Relaxed surfaces of Ba2MnGe2O7 (P-421m)

Miller indices refer to the conventional cell with roughly a = 8.6 Å, c = 5.6 Å. A slab's termination, or an adsorbate's site, needn't be the most stable one. Unless it was free, the lattice is the bulk crystal's, which may come from another functional.

A (101) slab with CO added as an adsorbate (8 Ba, 1 C, 8 Ge, 4 Mn and 29 O atoms), relaxed in r2SCAN with the first 34 atoms held:
50
Lattice="8.5095 0 0 0 10.1479 0 0 0 26.5223" pbc="T T F"
O 7.034 9.801 6.793
Ba 7.326 7.392 7.058
O 1.02 7.718 8.007
Ge 7.256 0.672 8.139
O 7.854 2.293 8.189
O 5.218 7.816 8.523
Mn 4.36 9.553 8.852
O 5.756 0.733 9.157
Ge 1.111 8.709 9.378
O 8.376 10.015 9.353
Ba 5.899 3.377 9.544
O 6.93 5.946 9.628
O 2.584 9.664 9.677
O 4.209 5.546 9.899
Ge 5.444 6.838 9.958
Ba 1.277 2.133 10.157
O 1.498 4.732 10.513
Mn 0.022 6.035 10.916
O 0.698 7.963 10.932
Ge 3.112 4.873 11.141
O 3.669 3.192 11.26
O 7.465 2.638 11.435
O 5.382 7.785 11.414
Ba 7.099 9.906 11.697
Ba 2.846 8.721 12.323
O 1.127 0.693 12.606
O 3.21 5.84 12.585
O 7.923 5.286 12.76
Ge 7.367 3.605 12.879
O 4.952 0.515 13.088
Mn 4.277 2.443 13.105
O 5.753 3.747 13.508
Ba 5.532 6.345 13.863
O 8.464 2.932 14.121
Ge 1.177 1.627 14.06
O 6.873 8.963 14.327
O 2.672 2.512 14.404
Ba 1.63 5.11 14.459
Ge 5.395 9.904 14.632
O 4.129 8.614 14.675
O 1.473 7.782 14.819
Mn 0.063 9.05 15.389
O 0.945 0.655 15.496
O 3.559 6.202 15.832
Ge 2.962 7.825 15.852
O 5.32 0.723 16.026
Ba 3.095 1.105 16.908
O 2.697 8.842 17.201
C 8.068 8.964 17.495
O 7.94 9.256 18.578

A (101) slab with CO added as an adsorbate (8 Ba, 1 C, 8 Ge, 4 Mn and 29 O atoms, net moment 2 μB), relaxed in r2SCAN with the first 34 atoms held:
50
Lattice="8.5095 0 0 0 10.1479 0 0 0 26.5223" pbc="T T F"
O 7.034 9.801 6.793
Ba 7.326 7.392 7.058
O 1.02 7.718 8.007
Ge 7.256 0.672 8.139
O 7.854 2.293 8.189
O 5.218 7.816 8.523
Mn 4.36 9.553 8.852
O 5.756 0.733 9.157
Ge 1.111 8.709 9.378
O 8.376 10.015 9.353
Ba 5.899 3.377 9.544
O 6.93 5.946 9.628
O 2.584 9.664 9.677
O 4.209 5.546 9.899
Ge 5.444 6.838 9.958
Ba 1.277 2.133 10.157
O 1.498 4.732 10.513
Mn 0.022 6.035 10.916
O 0.698 7.963 10.932
Ge 3.112 4.873 11.141
O 3.669 3.192 11.26
O 7.465 2.638 11.435
O 5.382 7.785 11.414
Ba 7.099 9.906 11.697
Ba 2.846 8.721 12.323
O 1.127 0.693 12.606
O 3.21 5.84 12.585
O 7.923 5.286 12.76
Ge 7.367 3.605 12.879
O 4.952 0.515 13.088
Mn 4.277 2.443 13.105
O 5.753 3.747 13.508
Ba 5.532 6.345 13.863
O 8.464 2.932 14.121
Ge 1.136 1.611 14.044
O 2.646 2.455 14.438
Ba 1.556 5.137 14.426
O 1.538 7.84 14.37
O 7.013 9.231 14.536
Ge 5.42 10.025 14.704
O 4.209 8.66 14.804
O 0.783 0.667 15.471
Ge 2.791 7.853 15.622
Mn 0.159 9.038 15.651
O 3.399 6.269 15.871
O 5.127 0.884 16.042
C 7.802 7.549 16.389
O 7.177 6.65 16.789
O 1.883 8.835 16.779
Ba 2.899 1.138 16.856

A (101) slab (8 Ba, 8 Ge, 4 Mn and 28 O atoms), relaxed in r2SCAN with the first 34 atoms held:
48
Lattice="8.5095 0 0 0 10.1479 0 0 0 26.5223" pbc="T T F"
O 7.034 9.801 6.793
Ba 7.326 7.392 7.058
O 1.02 7.718 8.007
Ge 7.256 0.672 8.139
O 7.854 2.293 8.189
O 5.218 7.816 8.523
Mn 4.36 9.553 8.852
O 5.756 0.733 9.157
Ge 1.111 8.709 9.378
O 8.376 10.015 9.353
Ba 5.899 3.377 9.544
O 6.93 5.946 9.628
O 2.584 9.664 9.677
O 4.209 5.546 9.899
Ge 5.444 6.838 9.958
Ba 1.277 2.133 10.157
O 1.498 4.732 10.513
Mn 0.022 6.035 10.916
O 0.698 7.963 10.932
Ge 3.112 4.873 11.141
O 3.669 3.192 11.26
O 7.465 2.638 11.435
O 5.382 7.785 11.414
Ba 7.099 9.906 11.697
Ba 2.846 8.721 12.323
O 1.127 0.693 12.606
O 3.21 5.84 12.585
O 7.923 5.286 12.76
Ge 7.367 3.605 12.879
O 4.952 0.515 13.088
Mn 4.277 2.443 13.105
O 5.753 3.747 13.508
Ba 5.532 6.345 13.863
O 8.464 2.932 14.121
Ge 1.189 1.64 14.062
O 6.836 8.959 14.343
O 2.674 2.533 14.39
Ba 1.646 5.101 14.477
Ge 5.363 9.914 14.642
O 4.114 8.613 14.669
O 1.494 7.738 14.889
Mn 0.101 9.075 15.173
O 0.968 0.659 15.496
O 3.605 6.183 15.831
Ge 3.003 7.804 15.889
O 5.278 0.761 16.01
Ba 3.077 1.081 16.966
O 2.795 8.823 17.239

A (101) slab with H2O added as an adsorbate (8 Ba, 8 Ge, 2 H, 4 Mn and 29 O atoms), relaxed in r2SCAN with the first 34 atoms held:
51
Lattice="8.5095 0 0 0 10.1479 0 0 0 26.5223" pbc="T T F"
O 7.034 9.801 6.793
Ba 7.326 7.392 7.058
O 1.02 7.718 8.007
Ge 7.256 0.672 8.139
O 7.854 2.293 8.189
O 5.218 7.816 8.523
Mn 4.36 9.553 8.852
O 5.756 0.733 9.157
Ge 1.111 8.709 9.378
O 8.376 10.015 9.353
Ba 5.899 3.377 9.544
O 6.93 5.946 9.628
O 2.584 9.664 9.677
O 4.209 5.546 9.899
Ge 5.444 6.838 9.958
Ba 1.277 2.133 10.157
O 1.498 4.732 10.513
Mn 0.022 6.035 10.916
O 0.698 7.963 10.932
Ge 3.112 4.873 11.141
O 3.669 3.192 11.26
O 7.465 2.638 11.435
O 5.382 7.785 11.414
Ba 7.099 9.906 11.697
Ba 2.846 8.721 12.323
O 1.127 0.693 12.606
O 3.21 5.84 12.585
O 7.923 5.286 12.76
Ge 7.367 3.605 12.879
O 4.952 0.515 13.088
Mn 4.277 2.443 13.105
O 5.753 3.747 13.508
Ba 5.532 6.345 13.863
O 8.464 2.932 14.121
Ge 1.185 1.625 14.067
O 6.843 8.915 14.289
O 2.684 2.513 14.4
Ba 1.637 5.112 14.477
Ge 5.379 9.852 14.596
O 4.076 8.622 14.664
O 1.451 7.733 14.962
Mn 0.021 9.021 15.426
O 0.967 0.671 15.514
O 3.608 6.187 15.832
Ge 2.983 7.798 15.908
O 5.386 0.646 16.032
H 6.618 0.058 16.814
Ba 3.106 1.07 16.921
H 8.062 0.484 17.14
O 7.498 9.847 17.179
O 2.842 8.839 17.251

A (101) slab with H2O added as an adsorbate (8 Ba, 8 Ge, 2 H, 4 Mn and 29 O atoms), relaxed in r2SCAN with the first 34 atoms held:
51
Lattice="8.5095 0 0 0 10.1479 0 0 0 26.5223" pbc="T T F"
O 7.034 9.801 6.793
Ba 7.326 7.392 7.058
O 1.02 7.718 8.007
Ge 7.256 0.672 8.139
O 7.854 2.293 8.189
O 5.218 7.816 8.523
Mn 4.36 9.553 8.852
O 5.756 0.733 9.157
Ge 1.111 8.709 9.378
O 8.376 10.015 9.353
Ba 5.899 3.377 9.544
O 6.93 5.946 9.628
O 2.584 9.664 9.677
O 4.209 5.546 9.899
Ge 5.444 6.838 9.958
Ba 1.277 2.133 10.157
O 1.498 4.732 10.513
Mn 0.022 6.035 10.916
O 0.698 7.963 10.932
Ge 3.112 4.873 11.141
O 3.669 3.192 11.26
O 7.465 2.638 11.435
O 5.382 7.785 11.414
Ba 7.099 9.906 11.697
Ba 2.846 8.721 12.323
O 1.127 0.693 12.606
O 3.21 5.84 12.585
O 7.923 5.286 12.76
Ge 7.367 3.605 12.879
O 4.952 0.515 13.088
Mn 4.277 2.443 13.105
O 5.753 3.747 13.508
Ba 5.532 6.345 13.863
O 8.464 2.932 14.121
Ge 1.173 1.618 14.068
O 6.831 8.938 14.312
O 2.674 2.506 14.408
Ba 1.626 5.105 14.459
Ge 5.394 9.916 14.634
O 4.103 8.654 14.711
O 1.512 7.749 14.809
Mn 0.034 9.018 15.332
O 0.955 0.648 15.503
O 3.606 6.183 15.833
Ge 2.976 7.788 15.841
O 5.325 0.747 16.021
Ba 3.095 1.117 16.851
O 2.678 8.765 17.244
O 0.182 8.442 17.413
H 1.218 8.579 17.49
H 8.252 8.979 18.076

A (101) slab with H2O added as an adsorbate (8 Ba, 8 Ge, 2 H, 4 Mn and 29 O atoms), relaxed in r2SCAN with the first 34 atoms held:
51
Lattice="8.5095 0 0 0 10.1479 0 0 0 26.5223" pbc="T T F"
O 7.034 9.801 6.793
Ba 7.326 7.392 7.058
O 1.02 7.718 8.007
Ge 7.256 0.672 8.139
O 7.854 2.293 8.189
O 5.218 7.816 8.523
Mn 4.36 9.553 8.852
O 5.756 0.733 9.157
Ge 1.111 8.709 9.378
O 8.376 10.015 9.353
Ba 5.899 3.377 9.544
O 6.93 5.946 9.628
O 2.584 9.664 9.677
O 4.209 5.546 9.899
Ge 5.444 6.838 9.958
Ba 1.277 2.133 10.157
O 1.498 4.732 10.513
Mn 0.022 6.035 10.916
O 0.698 7.963 10.932
Ge 3.112 4.873 11.141
O 3.669 3.192 11.26
O 7.465 2.638 11.435
O 5.382 7.785 11.414
Ba 7.099 9.906 11.697
Ba 2.846 8.721 12.323
O 1.127 0.693 12.606
O 3.21 5.84 12.585
O 7.923 5.286 12.76
Ge 7.367 3.605 12.879
O 4.952 0.515 13.088
Mn 4.277 2.443 13.105
O 5.753 3.747 13.508
Ba 5.532 6.345 13.863
O 8.464 2.932 14.121
Ge 1.193 1.641 14.058
O 2.664 2.56 14.34
O 6.848 8.987 14.366
Ba 1.641 5.088 14.484
O 4.144 8.595 14.676
Ge 5.362 9.932 14.652
O 1.523 7.732 14.899
Mn 0.125 9.078 15.179
O 0.987 0.668 15.496
O 3.635 6.195 15.86
Ge 3.023 7.83 15.91
O 5.247 0.823 15.985
H 4.851 3.48 16.266
H 4.023 4.745 16.658
O 4.187 3.793 16.895
Ba 3.064 1.177 17.027
O 2.822 8.838 17.255

A (101) slab (8 Ba, 8 Ge, 4 Mn and 28 O atoms), relaxed in HSE06+D4 with the first 34 atoms held:
48
Lattice="8.5095 0 0 0 10.1479 0 0 0 26.5223" pbc="T T F"
O 7.034 9.801 6.793
Ba 7.326 7.392 7.058
O 1.02 7.718 8.007
Ge 7.256 0.672 8.139
O 7.854 2.293 8.189
O 5.218 7.816 8.523
Mn 4.36 9.553 8.852
O 5.756 0.733 9.157
Ge 1.111 8.709 9.378
O 8.376 10.015 9.353
Ba 5.899 3.377 9.544
O 6.93 5.946 9.628
O 2.584 9.664 9.677
O 4.209 5.546 9.899
Ge 5.444 6.838 9.958
Ba 1.277 2.133 10.157
O 1.498 4.732 10.513
Mn 0.022 6.035 10.916
O 0.698 7.963 10.932
Ge 3.112 4.873 11.141
O 3.669 3.192 11.26
O 7.465 2.638 11.435
O 5.382 7.785 11.414
Ba 7.099 9.906 11.697
Ba 2.846 8.721 12.323
O 1.127 0.693 12.606
O 3.21 5.84 12.585
O 7.923 5.286 12.76
Ge 7.367 3.605 12.879
O 4.952 0.515 13.088
Mn 4.277 2.443 13.105
O 5.753 3.747 13.508
Ba 5.532 6.345 13.863
O 8.464 2.932 14.121
Ge 1.189 1.65 14.05
O 6.84 8.965 14.332
O 2.663 2.55 14.37
Ba 1.647 5.103 14.453
O 4.125 8.597 14.641
Ge 5.364 9.904 14.626
O 1.5 7.74 14.826
Mn 0.115 9.089 15.155
O 0.973 0.675 15.483
O 3.591 6.185 15.803
Ge 2.991 7.802 15.84
O 5.253 0.737 16
Ba 3.067 1.073 16.939
O 2.761 8.825 17.179

A (101) slab with CO added as an adsorbate (8 Ba, 1 C, 8 Ge, 4 Mn and 29 O atoms), relaxed in HSE06+D4 with the first 34 atoms held:
50
Lattice="8.5095 0 0 0 10.1479 0 0 0 26.5223" pbc="T T F"
O 7.034 9.801 6.793
Ba 7.326 7.392 7.058
O 1.02 7.718 8.007
Ge 7.256 0.672 8.139
O 7.854 2.293 8.189
O 5.218 7.816 8.523
Mn 4.36 9.553 8.852
O 5.756 0.733 9.157
Ge 1.111 8.709 9.378
O 8.376 10.015 9.353
Ba 5.899 3.377 9.544
O 6.93 5.946 9.628
O 2.584 9.664 9.677
O 4.209 5.546 9.899
Ge 5.444 6.838 9.958
Ba 1.277 2.133 10.157
O 1.498 4.732 10.513
Mn 0.022 6.035 10.916
O 0.698 7.963 10.932
Ge 3.112 4.873 11.141
O 3.669 3.192 11.26
O 7.465 2.638 11.435
O 5.382 7.785 11.414
Ba 7.099 9.906 11.697
Ba 2.846 8.721 12.323
O 1.127 0.693 12.606
O 3.21 5.84 12.585
O 7.923 5.286 12.76
Ge 7.367 3.605 12.879
O 4.952 0.515 13.088
Mn 4.277 2.443 13.105
O 5.753 3.747 13.508
Ba 5.532 6.345 13.863
O 8.464 2.932 14.121
Ge 1.181 1.638 14.053
O 6.848 8.938 14.288
O 2.666 2.528 14.385
Ba 1.643 5.108 14.446
O 4.115 8.603 14.647
Ge 5.385 9.88 14.61
O 1.479 7.743 14.839
Mn 0.07 9.056 15.288
O 0.966 0.665 15.484
O 3.583 6.194 15.813
Ge 2.972 7.807 15.841
O 5.327 0.679 16.015
Ba 3.106 1.081 16.878
O 2.741 8.835 17.182
C 7.826 9.253 17.476
O 7.602 9.64 18.502
